Relaxed structures from a DFT study of Ni on Al's site at the 1/2⟨110⟩ edge dislocation in Al (Fm-3m)

They can include metastable forms and reference structures, such as a clean host or a free molecule. Learned potentials proposed many of the starting structures, and made any amorphous part.

The defect in the dipole's cell (Al743Ni), relaxed in PBEsol with the first 504 atoms held:
744
Lattice="44.2214 0 0 0.0733 27.8419 2.4589 0 0 9.8355" pbc="T T T"
Al 5.705 1.381 0.748
Al 17.616 1.38 0.744
Al 8.663 1.494 0.717
Al 11.652 1.538 0.703
Al 14.649 1.497 0.713
Al 38.201 0.826 0.834
Al 41.128 0.952 0.814
Al 23.516 1.069 0.798
Al 44.054 1.094 0.795
Al 2.763 1.239 0.775
Al 20.571 1.227 0.774
Al 29.549 7.71 0.784
Al 32.38 7.662 0.786
Al 35.214 7.672 0.785
Al 38.047 7.735 0.78
Al 26.724 7.805 0.781
Al 40.875 7.838 0.775
Al 23.913 7.932 0.781
Al 43.688 7.966 0.775
Al 2.254 8.104 0.787
Al 21.132 8.079 0.795
Al 18.395 8.247 0.841
Al 4.997 8.258 0.827
Al 7.69 8.405 0.917
Al 15.707 8.394 0.939
Al 10.361 8.413 1.019
Al 13.035 8.398 1.031
Al 7.086 3.719 1.524
Al 16.238 3.718 1.517
Al 10.112 3.793 1.476
Al 13.195 3.79 1.47
Al 33.798 3.027 1.644
Al 27.994 3.139 1.628
Al 30.898 3.052 1.641
Al 36.697 3.073 1.636
Al 39.597 3.172 1.621
Al 25.085 3.265 1.61
Al 42.499 3.298 1.605
Al 1.188 3.435 1.587
Al 22.164 3.411 1.589
Al 4.118 3.578 1.564
Al 19.221 3.568 1.561
Al 36.602 10.023 1.591
Al 39.405 10.11 1.591
Al 42.198 10.234 1.595
Al 0.751 10.38 1.605
Al 22.637 10.352 1.61
Al 3.505 10.539 1.625
Al 19.889 10.521 1.634
Al 41.995 17.297 1.618
Al 0.529 17.454 1.637
Al 3.306 17.599 1.646
Al 6.101 17.719 1.649
Al 17.312 17.719 1.646
Al 8.904 17.8 1.65
Al 11.71 17.828 1.65
Al 14.514 17.8 1.649
Al 6.241 10.697 1.658
Al 17.155 10.689 1.668
Al 8.977 10.79 1.696
Al 11.7 10.8 1.716
Al 14.421 10.78 1.704
Al 11.655 6.036 2.095
Al 8.524 6.027 2.199
Al 14.783 6.018 2.173
Al 5.454 5.922 2.335
Al 17.883 5.912 2.322
Al 32.364 5.342 2.441
Al 29.497 5.393 2.436
Al 35.23 5.352 2.439
Al 38.097 5.42 2.431
Al 26.625 5.492 2.425
Al 40.967 5.527 2.42
Al 23.745 5.62 2.411
Al 43.842 5.652 2.407
Al 2.512 5.784 2.388
Al 20.845 5.761 2.386
Al 40.745 12.508 2.413
Al 43.51 12.657 2.426
Al 2.047 12.819 2.445
Al 1.468 26.739 2.443
Al 4.394 26.88 2.424
Al 19.069 26.879 2.423
Al 7.321 27.003 2.404
Al 16.133 27.007 2.401
Al 4.802 12.976 2.467
Al 18.598 12.964 2.473
Al 7.563 13.094 2.491
Al 10.326 13.146 2.512
Al 13.083 13.143 2.515
Al 15.841 13.085 2.497
Al 43.249 19.729 2.456
Al 1.818 19.867 2.466
Al 4.633 19.992 2.464
Al 7.463 20.091 2.46
Al 10.297 20.148 2.455
Al 13.13 20.15 2.454
Al 15.961 20.096 2.456
Al 39.82 26.451 2.488
Al 42.76 26.595 2.463
Al 22.045 1.147 3.245
Al 1.297 1.166 3.244
Al 4.233 1.311 3.221
Al 19.095 1.305 3.219
Al 7.181 1.444 3.191
Al 16.135 1.446 3.186
Al 10.153 1.526 3.166
Al 13.155 1.528 3.164
Al 30.964 7.679 3.245
Al 33.797 7.66 3.245
Al 36.631 7.697 3.241
Al 28.135 7.753 3.241
Al 39.463 7.782 3.236
Al 25.316 7.866 3.239
Al 42.284 7.9 3.233
Al 0.865 8.034 3.237
Al 22.517 8.003 3.244
Al 42.077 14.936 3.246
Al 36.736 0.776 3.302
Al 39.665 0.886 3.283
Al 42.591 1.023 3.263
Al 3.632 8.179 3.261
Al 19.757 8.16 3.271
Al 6.349 8.34 3.325
Al 17.047 8.333 3.343
Al 0.611 15.098 3.266
Al 3.373 15.255 3.282
Al 6.145 15.385 3.292
Al 17.263 15.379 3.293
Al 8.927 15.467 3.3
Al 11.709 15.494 3.305
Al 14.488 15.464 3.302
Al 41.551 21.98 3.324
Al 0.233 22.114 3.297
Al 3.112 22.243 3.283
Al 5.983 22.359 3.272
Al 8.851 22.444 3.263
Al 14.583 22.448 3.261
Al 17.453 22.364 3.269
Al 11.717 22.477 3.258
Al 9.027 8.428 3.433
Al 11.697 8.394 3.499
Al 14.37 8.41 3.452
Al 11.652 3.796 3.923
Al 2.65 3.506 4.036
Al 20.697 3.488 4.035
Al 17.735 3.647 4
Al 5.596 3.651 4.005
Al 8.59 3.769 3.958
Al 14.726 3.768 3.95
Al 38.005 10.061 4.05
Al 32.348 3.03 4.102
Al 35.247 3.042 4.1
Al 29.447 3.089 4.094
Al 38.147 3.118 4.088
Al 26.541 3.199 4.078
Al 41.047 3.233 4.072
Al 23.627 3.337 4.059
Al 43.952 3.366 4.055
Al 40.803 10.168 4.051
Al 43.587 10.305 4.057
Al 21.261 10.434 4.079
Al 2.13 10.458 4.072
Al 4.874 10.62 4.099
Al 18.521 10.609 4.109
Al 15.787 10.747 4.146
Al 7.609 10.757 4.136
Al 43.371 17.377 4.088
Al 1.915 17.529 4.102
Al 4.702 17.663 4.107
Al 7.502 17.765 4.108
Al 10.307 17.821 4.109
Al 13.113 17.821 4.108
Al 15.914 17.766 4.107
Al 42.873 24.327 4.119
Al 1.567 24.467 4.101
Al 4.472 24.598 4.084
Al 18.979 24.6 4.082
Al 7.372 24.71 4.068
Al 16.072 24.715 4.065
Al 10.271 24.779 4.057
Al 13.17 24.782 4.056
Al 10.341 10.801 4.169
Al 13.059 10.794 4.173
Al 10.096 6.039 4.586
Al 13.213 6.032 4.57
Al 6.968 5.985 4.738
Al 16.353 5.978 4.715
Al 19.376 5.836 4.822
Al 3.973 5.853 4.828
Al 11.724 27.094 4.846
Al 33.797 5.339 4.899
Al 28.062 5.438 4.89
Al 30.931 5.361 4.898
Al 36.663 5.38 4.894
Al 39.532 5.47 4.885
Al 25.187 5.554 4.878
Al 42.403 5.588 4.873
Al 1.063 5.718 4.858
Al 22.299 5.689 4.859
Al 39.358 12.445 4.867
Al 42.129 12.58 4.878
Al 0.669 12.738 4.894
Al 3.424 12.899 4.914
Al 19.973 12.884 4.919
Al 6.181 13.042 4.938
Al 17.221 13.032 4.944
Al 41.868 19.656 4.902
Al 0.419 19.799 4.922
Al 3.223 19.931 4.925
Al 6.047 20.046 4.921
Al 17.374 20.05 4.917
Al 8.88 20.126 4.916
Al 14.546 20.129 4.914
Al 11.713 20.156 4.913
Al 41.292 26.522 4.933
Al 44.226 26.667 4.911
Al 2.931 26.811 4.892
Al 20.538 26.804 4.893
Al 5.857 26.946 4.872
Al 17.601 26.947 4.871
Al 8.787 27.05 4.854
Al 14.664 27.054 4.852
Al 8.945 13.128 4.961
Al 14.462 13.121 4.967
Al 11.705 13.151 4.976
Al 8.663 1.494 5.635
Al 11.652 1.538 5.621
Al 14.649 1.497 5.631
Al 41.128 0.952 5.732
Al 23.516 1.069 5.716
Al 44.054 1.094 5.713
Al 2.763 1.239 5.692
Al 20.571 1.227 5.692
Al 5.705 1.381 5.666
Al 17.616 1.38 5.662
Al 29.549 7.71 5.702
Al 32.38 7.662 5.704
Al 35.214 7.672 5.702
Al 38.047 7.735 5.698
Al 26.724 7.805 5.698
Al 40.875 7.838 5.693
Al 23.913 7.932 5.698
Al 43.688 7.966 5.693
Al 2.254 8.104 5.704
Al 21.132 8.079 5.712
Al 4.997 8.258 5.745
Al 40.7 14.858 5.694
Al 43.454 15.017 5.716
Al 1.99 15.178 5.734
Al 4.758 15.325 5.746
Al 18.647 15.317 5.747
Al 1.674 22.179 5.749
Al 4.548 22.304 5.736
Al 7.418 22.407 5.726
Al 16.018 22.412 5.723
Al 10.284 22.468 5.719
Al 13.15 22.47 5.718
Al 38.201 0.826 5.752
Al 18.395 8.247 5.759
Al 7.69 8.405 5.835
Al 7.536 15.433 5.756
Al 15.876 15.428 5.757
Al 10.318 15.488 5.762
Al 13.099 15.486 5.763
Al 43.008 22.048 5.767
Al 10.361 8.413 5.937
Al 13.035 8.397 5.948
Al 15.707 8.394 5.856
Al 7.086 3.719 6.442
Al 16.238 3.718 6.435
Al 10.112 3.792 6.393
Al 13.195 3.789 6.388
Al 27.994 3.139 6.546
Al 39.597 3.172 6.539
Al 25.085 3.265 6.528
Al 42.499 3.298 6.522
Al 1.188 3.435 6.505
Al 22.164 3.411 6.507
Al 4.118 3.578 6.481
Al 19.221 3.568 6.479
Al 36.602 10.023 6.508
Al 39.405 10.11 6.509
Al 42.198 10.234 6.512
Al 0.751 10.38 6.522
Al 22.637 10.352 6.528
Al 3.505 10.539 6.543
Al 41.995 17.297 6.536
Al 5.922 24.658 6.534
Al 17.525 24.662 6.532
Al 8.822 24.752 6.52
Al 11.72 24.79 6.514
Al 14.621 24.756 6.518
Al 33.798 3.027 6.561
Al 30.898 3.052 6.558
Al 36.697 3.073 6.554
Al 19.889 10.521 6.552
Al 6.241 10.697 6.576
Al 17.155 10.689 6.586
Al 8.977 10.79 6.614
Al 11.7 10.8 6.634
Al 14.421 10.78 6.622
Al 0.529 17.454 6.555
Al 3.306 17.599 6.564
Al 6.101 17.719 6.567
Al 17.312 17.719 6.564
Al 8.904 17.8 6.567
Al 11.71 17.828 6.567
Al 14.514 17.8 6.566
Al 41.407 24.255 6.591
Al 0.112 24.398 6.568
Al 3.02 24.534 6.551
Al 11.655 6.036 7.013
Al 8.525 6.027 7.116
Al 14.782 6.018 7.09
Al 17.883 5.912 7.24
Al 38.097 5.42 7.349
Al 26.625 5.492 7.343
Al 40.967 5.527 7.338
Al 23.745 5.62 7.328
Al 43.842 5.652 7.325
Al 2.512 5.784 7.306
Al 20.845 5.761 7.304
Al 5.454 5.922 7.253
Al 40.745 12.508 7.331
Al 43.51 12.657 7.344
Al 4.394 26.88 7.342
Al 19.069 26.879 7.341
Al 7.321 27.003 7.321
Al 16.133 27.007 7.319
Al 10.255 27.081 7.307
Al 13.195 27.084 7.307
Al 32.364 5.342 7.358
Al 29.497 5.393 7.354
Al 35.23 5.352 7.356
Al 2.047 12.819 7.362
Al 4.802 12.976 7.385
Al 18.598 12.964 7.391
Al 7.563 13.094 7.408
Al 10.326 13.146 7.43
Al 13.083 13.143 7.433
Al 15.841 13.085 7.415
Al 43.249 19.729 7.374
Al 1.818 19.867 7.383
Al 4.633 19.992 7.382
Al 7.463 20.091 7.377
Al 10.297 20.148 7.373
Al 13.13 20.15 7.372
Al 15.961 20.096 7.374
Al 39.82 26.451 7.406
Al 42.76 26.595 7.38
Al 1.468 26.739 7.361
Al 4.233 1.311 8.139
Al 19.095 1.305 8.136
Al 7.181 1.444 8.108
Al 16.135 1.446 8.104
Al 10.153 1.526 8.083
Al 13.154 1.528 8.081
Al 36.736 0.776 8.219
Al 39.665 0.886 8.2
Al 42.591 1.023 8.18
Al 22.045 1.147 8.163
Al 1.297 1.166 8.161
Al 30.964 7.68 8.162
Al 33.797 7.66 8.162
Al 36.631 7.697 8.159
Al 28.135 7.753 8.158
Al 39.463 7.782 8.153
Al 25.316 7.866 8.156
Al 42.284 7.9 8.15
Al 0.865 8.034 8.155
Al 22.518 8.003 8.161
Al 3.632 8.179 8.178
Al 19.757 8.159 8.188
Al 6.349 8.34 8.242
Al 42.077 14.936 8.164
Al 0.611 15.098 8.184
Al 3.373 15.255 8.199
Al 6.145 15.385 8.21
Al 17.263 15.379 8.211
Al 8.927 15.467 8.218
Al 11.709 15.494 8.223
Al 14.488 15.464 8.22
Al 41.551 21.98 8.242
Al 0.233 22.114 8.215
Al 3.112 22.243 8.201
Al 5.983 22.359 8.19
Al 8.851 22.444 8.18
Al 14.583 22.448 8.178
Al 17.453 22.364 8.187
Al 11.717 22.477 8.176
Al 17.047 8.334 8.26
Al 9.026 8.428 8.35
Al 11.697 8.394 8.416
Al 14.37 8.41 8.369
Al 11.652 3.796 8.841
Al 17.735 3.647 8.917
Al 5.597 3.651 8.922
Al 8.59 3.769 8.875
Al 14.726 3.768 8.867
Al 32.348 3.03 9.02
Al 35.247 3.042 9.017
Al 29.447 3.089 9.011
Al 38.147 3.118 9.005
Al 26.541 3.199 8.996
Al 41.047 3.233 8.989
Al 23.627 3.337 8.976
Al 43.952 3.366 8.972
Al 2.649 3.506 8.953
Al 20.697 3.488 8.953
Al 38.005 10.061 8.967
Al 40.803 10.168 8.969
Al 43.587 10.305 8.975
Al 21.261 10.434 8.996
Al 2.13 10.458 8.99
Al 4.874 10.62 9.017
Al 18.522 10.609 9.026
Al 43.371 17.377 9.005
Al 1.915 17.529 9.019
Al 4.702 17.663 9.024
Al 7.502 17.765 9.025
Al 10.307 17.821 9.026
Al 13.113 17.821 9.025
Al 15.914 17.766 9.024
Al 42.874 24.327 9.037
Al 1.567 24.467 9.018
Al 4.472 24.598 9.001
Al 18.979 24.6 8.999
Al 7.372 24.71 8.985
Al 16.072 24.715 8.983
Al 10.271 24.779 8.975
Al 13.17 24.782 8.974
Al 15.787 10.747 9.063
Al 7.609 10.757 9.053
Al 10.341 10.801 9.086
Al 13.059 10.794 9.09
Al 10.095 6.039 9.503
Al 13.213 6.032 9.488
Al 16.352 5.978 9.631
Al 19.376 5.836 9.739
Al 3.973 5.853 9.745
Al 6.968 5.985 9.654
Al 33.797 5.339 9.816
Al 28.062 5.438 9.807
Al 30.931 5.361 9.815
Al 36.663 5.38 9.811
Al 39.532 5.47 9.802
Al 25.187 5.554 9.795
Al 42.403 5.588 9.79
Al 1.063 5.718 9.775
Al 22.299 5.689 9.777
Al 39.358 12.445 9.784
Al 42.129 12.58 9.795
Al 0.669 12.738 9.811
Al 3.424 12.899 9.832
Al 19.973 12.884 9.837
Al 41.868 19.656 9.819
Al 0.419 19.799 9.839
Al 3.223 19.932 9.842
Al 6.047 20.046 9.838
Al 17.374 20.05 9.834
Al 8.88 20.126 9.833
Al 14.546 20.129 9.831
Al 11.713 20.156 9.83
Al 44.226 26.667 9.828
Al 2.931 26.811 9.81
Al 20.538 26.804 9.81
Al 5.857 26.946 9.79
Al 17.601 26.948 9.788
Al 8.787 27.05 9.771
Al 11.724 27.094 9.764
Al 14.664 27.054 9.77
Al 6.181 13.042 9.855
Al 17.221 13.032 9.861
Al 8.945 13.128 9.878
Al 14.462 13.122 9.884
Al 11.705 13.151 9.893
Al 41.292 26.522 9.85
Al 40.7 14.858 10.611
Al 43.454 15.017 10.633
Al 7.418 22.407 10.643
Al 16.018 22.412 10.64
Al 10.284 22.468 10.636
Al 13.15 22.47 10.635
Al 1.99 15.178 10.651
Al 4.758 15.325 10.664
Al 18.647 15.317 10.664
Al 7.536 15.433 10.673
Al 15.876 15.428 10.674
Al 10.318 15.488 10.68
Al 13.099 15.486 10.681
Al 43.008 22.048 10.684
Al 1.674 22.179 10.666
Al 4.548 22.304 10.654
Al 17.525 24.662 11.449
Al 8.822 24.751 11.437
Al 11.72 24.79 11.431
Al 14.621 24.756 11.435
Al 41.407 24.255 11.508
Al 0.112 24.398 11.485
Al 3.02 24.534 11.468
Al 5.922 24.658 11.452
Al 10.255 27.081 12.225
Al 13.195 27.084 12.224
Al 32.325 0.717 0.848
Al 35.262 0.735 0.847
Al 29.393 0.792 0.838
Al 26.462 0.911 0.817
Al 33.761 17.036 1.536
Al 36.505 17.039 1.549
Al 30.99 10.009 1.593
Al 33.795 9.991 1.591
Al 28.195 10.085 1.595
Al 25.408 10.207 1.599
Al 31.047 17.103 1.557
Al 39.249 17.141 1.587
Al 28.364 17.169 1.601
Al 25.638 17.3 1.628
Al 22.879 17.452 1.636
Al 20.104 17.598 1.644
Al 35.07 19.401 2.22
Al 32.311 19.468 2.19
Al 37.771 19.43 2.338
Al 32.401 12.33 2.397
Al 35.185 12.334 2.396
Al 29.627 12.396 2.403
Al 37.968 12.396 2.403
Al 26.859 12.489 2.415
Al 24.097 12.634 2.427
Al 21.348 12.802 2.45
Ni 29.746 19.202 2.41
Al 27.234 19.578 2.423
Al 40.487 19.58 2.421
Al 22.009 26.727 2.445
Al 24.422 19.726 2.456
Al 21.616 19.866 2.464
Al 18.792 19.994 2.461
Al 30.871 26.285 2.521
Al 33.862 26.258 2.524
Al 36.86 26.331 2.514
Al 27.926 26.397 2.491
Al 24.956 26.569 2.468
Al 31.039 14.716 3.192
Al 33.796 14.666 3.185
Al 36.555 14.7 3.199
Al 28.284 14.798 3.22
Al 39.319 14.793 3.223
Al 25.526 14.909 3.244
Al 30.858 0.744 3.304
Al 33.793 0.715 3.309
Al 27.926 0.846 3.285
Al 24.992 0.988 3.264
Al 22.783 15.086 3.266
Al 20.03 15.247 3.282
Al 26.156 21.951 3.331
Al 23.221 22.107 3.3
Al 20.332 22.243 3.282
Al 29.208 21.622 3.382
Al 38.576 21.845 3.395
Al 35.46 21.773 3.535
Al 32.384 21.806 3.6
Al 35.199 10 4.049
Al 32.444 17.012 3.996
Al 35.149 17.02 3.994
Al 29.716 17.094 3.991
Al 37.882 17.079 4.025
Al 29.592 10.04 4.051
Al 32.394 9.992 4.05
Al 26.797 10.14 4.055
Al 24.02 10.276 4.062
Al 26.96 17.164 4.069
Al 40.621 17.219 4.062
Al 24.243 17.367 4.091
Al 21.489 17.528 4.1
Al 18.709 17.663 4.105
Al 27.826 24.1 4.135
Al 39.931 24.183 4.147
Al 24.831 24.302 4.124
Al 21.896 24.459 4.1
Al 30.777 23.992 4.187
Al 33.907 24.025 4.226
Al 36.943 24.055 4.186
Al 31.074 19.444 4.593
Al 33.752 19.422 4.632
Al 36.438 19.391 4.736
Al 28.454 19.396 4.808
Al 39.131 19.499 4.844
Al 31.014 12.346 4.855
Al 33.794 12.324 4.854
Al 28.24 12.427 4.865
Al 36.578 12.357 4.858
Al 25.474 12.556 4.881
Al 22.721 12.717 4.898
Al 25.778 19.632 4.9
Al 23.006 19.798 4.922
Al 20.202 19.933 4.921
Al 26.448 26.472 4.928
Al 23.484 26.646 4.913
Al 29.394 26.34 4.966
Al 32.361 26.26 4.984
Al 35.378 26.298 4.986
Al 38.344 26.386 4.96
Al 32.419 14.667 5.648
Al 35.177 14.672 5.649
Al 26.458 0.916 5.734
Al 29.66 14.721 5.666
Al 37.939 14.736 5.669
Al 26.902 14.832 5.698
Al 24.156 15.001 5.717
Al 21.407 15.168 5.734
Al 21.773 22.178 5.75
Al 18.892 22.306 5.734
Al 32.325 0.719 5.768
Al 35.265 0.737 5.765
Al 29.393 0.787 5.756
Al 27.669 21.847 5.805
Al 40.078 21.911 5.809
Al 24.683 22.028 5.766
Al 37.024 21.795 5.924
Al 30.754 21.769 5.987
Al 33.909 21.771 6.057
Al 31.078 17.042 6.432
Al 33.796 17.012 6.448
Al 30.991 10.01 6.509
Al 33.796 9.988 6.508
Al 28.194 10.086 6.511
Al 25.406 10.203 6.517
Al 36.518 17.034 6.468
Al 28.347 17.108 6.49
Al 39.255 17.139 6.503
Al 25.617 17.283 6.545
Al 22.87 17.449 6.557
Al 20.1 17.597 6.562
Al 29.289 24.061 6.632
Al 38.443 24.113 6.621
Al 26.317 24.216 6.58
Al 23.358 24.383 6.57
Al 20.437 24.531 6.55
Al 32.34 23.999 6.672
Al 35.427 24.025 6.674
Al 32.449 19.424 7.083
Al 35.12 19.393 7.144
Al 29.794 19.401 7.201
Al 32.403 12.324 7.315
Al 35.186 12.332 7.315
Al 29.626 12.381 7.321
Al 37.968 12.396 7.322
Al 26.856 12.483 7.335
Al 24.099 12.639 7.348
Al 37.794 19.425 7.255
Al 40.495 19.579 7.338
Al 21.348 12.803 7.368
Al 27.135 19.555 7.37
Al 24.393 19.722 7.379
Al 21.604 19.866 7.383
Al 18.791 19.995 7.379
Al 30.876 26.288 7.443
Al 33.871 26.267 7.448
Al 36.864 26.333 7.434
Al 27.915 26.41 7.408
Al 24.962 26.565 7.377
Al 22.01 26.726 7.361
Al 31.04 14.685 8.114
Al 33.799 14.66 8.1
Al 36.558 14.698 8.118
Al 28.279 14.768 8.145
Al 39.32 14.791 8.141
Al 30.859 0.748 8.223
Al 33.796 0.716 8.227
Al 27.926 0.847 8.205
Al 24.988 0.991 8.184
Al 25.533 14.928 8.167
Al 22.785 15.091 8.186
Al 20.03 15.247 8.2
Al 26.13 21.969 8.232
Al 23.217 22.109 8.216
Al 20.33 22.244 8.201
Al 38.575 21.847 8.312
Al 29.152 21.793 8.364
Al 32.307 21.753 8.518
Al 35.454 21.773 8.47
Al 29.711 17.049 8.914
Al 32.435 16.997 8.909
Al 35.147 17.019 8.917
Al 37.885 17.076 8.945
Al 29.591 10.043 8.97
Al 32.393 9.995 8.969
Al 35.199 10 8.968
Al 26.799 10.143 8.974
Al 24.02 10.278 8.98
Al 27.005 17.218 8.997
Al 40.622 17.217 8.981
Al 24.262 17.377 9.015
Al 21.493 17.526 9.018
Al 18.711 17.663 9.023
Al 24.826 24.313 9.034
Al 21.894 24.46 9.019
Al 30.795 23.999 9.123
Al 33.874 24 9.144
Al 27.791 24.147 9.066
Al 36.946 24.057 9.104
Al 39.931 24.184 9.064
Al 31.137 19.339 9.592
Al 33.777 19.417 9.574
Al 36.45 19.39 9.659
Al 33.792 12.328 9.775
Al 28.244 12.432 9.789
Al 31.012 12.352 9.778
Al 36.576 12.36 9.778
Al 25.477 12.564 9.799
Al 22.723 12.721 9.816
Al 39.136 19.498 9.764
Al 25.809 19.659 9.837
Al 23.017 19.796 9.841
Al 20.204 19.932 9.841
Al 23.482 26.649 9.829
Al 28.552 19.493 9.877
Al 29.395 26.336 9.891
Al 32.366 26.264 9.906
Al 35.37 26.288 9.9
Al 38.344 26.387 9.879
Al 26.434 26.488 9.856
Al 32.414 14.677 10.568
Al 35.171 14.682 10.568
Al 37.938 14.738 10.589
Al 26.908 14.848 10.613
Al 29.663 14.758 10.595
Al 24.161 15.01 10.634
Al 21.408 15.169 10.652
Al 27.574 21.907 10.724
Al 40.078 21.912 10.725
Al 24.663 22.044 10.684
Al 21.772 22.176 10.667
Al 18.892 22.306 10.652
Al 37.036 21.8 10.841
Al 30.658 21.632 10.912
Al 33.872 21.768 10.971
Al 38.445 24.115 11.542
Al 26.298 24.234 11.52
Al 23.357 24.387 11.487
Al 20.436 24.531 11.468
Al 29.303 24.005 11.554
Al 32.302 23.977 11.587
Al 35.426 24.019 11.581
